Relaxed surfaces of Nb3Cu2Pb2 (I4/mmm)

Miller indices refer to the conventional cell with roughly a = 3.3 Å, c = 24.8 Å. A slab's termination, or an adsorbate's site, needn't be the most stable one. Unless it was free, the lattice is the bulk crystal's, which may come from another functional.

A (001) slab (2 Cu, 3 Nb and 2 Pb atoms), relaxed in r2SCAN:
7
Lattice="3.3229 0 0 0 3.3229 0 0 0 24.314" pbc="T T F"
Pb 0 0 7.401
Cu 1.661 1.661 9.206
Nb 0 0 10.611
Nb 1.661 1.661 12.157
Nb 0 0 13.703
Cu 1.661 1.661 15.108
Pb 0 0 16.913

A (001) slab with H added as an adsorbate (8 Cu, 1 H, 12 Nb and 8 Pb atoms), relaxed in r2SCAN with the first 16 atoms held:
29
Lattice="6.6458 0 0 0 6.6458 0 0 0 24.314" pbc="T T F"
Pb 0 0 6.151
Pb 3.323 0 6.151
Pb 0 3.323 6.151
Pb 3.323 3.323 6.151
Cu 1.661 1.661 7.956
Cu 4.984 1.661 7.956
Cu 1.661 4.984 7.956
Cu 4.984 4.984 7.956
Nb 0 0 9.361
Nb 3.323 0 9.361
Nb 0 3.323 9.361
Nb 3.323 3.323 9.361
Nb 1.661 1.661 10.907
Nb 4.984 1.661 10.907
Nb 1.661 4.984 10.907
Nb 4.984 4.984 10.907
Nb 0.004 0.004 12.444
Nb 3.319 0.004 12.444
Nb 0.004 3.319 12.444
Nb 3.319 3.319 12.444
Cu 4.984 4.984 13.797
Cu 1.661 1.661 13.925
Cu 4.984 1.661 13.872
Cu 1.661 4.984 13.872
H 1.661 1.661 15.557
Pb 3.343 3.343 15.663
Pb 6.626 3.343 15.663
Pb 3.343 6.626 15.663
Pb 6.626 6.626 15.663

A (001) slab with H added as an adsorbate (8 Cu, 1 H, 12 Nb and 8 Pb atoms), relaxed in r2SCAN with the first 16 atoms held:
29
Lattice="6.6458 0 0 0 6.6458 0 0 0 24.314" pbc="T T F"
Pb 0 0 6.151
Pb 3.323 0 6.151
Pb 0 3.323 6.151
Pb 3.323 3.323 6.151
Cu 1.661 1.661 7.956
Cu 4.984 1.661 7.956
Cu 1.661 4.984 7.956
Cu 4.984 4.984 7.956
Nb 0 0 9.361
Nb 3.323 0 9.361
Nb 0 3.323 9.361
Nb 3.323 3.323 9.361
Nb 1.661 1.661 10.907
Nb 4.984 1.661 10.907
Nb 1.661 4.984 10.907
Nb 4.984 4.984 10.907
Nb 3.323 0 12.431
Nb 0 3.323 12.431
Nb 3.323 3.323 12.447
Nb 0 0 12.454
Cu 1.719 1.719 13.878
Cu 4.927 1.719 13.878
Cu 1.719 4.927 13.878
Cu 4.927 4.927 13.878
Pb 0 0 15.371
Pb 3.323 0 15.674
Pb 0 3.323 15.674
Pb 3.323 3.323 15.752
H 0 0 17.155
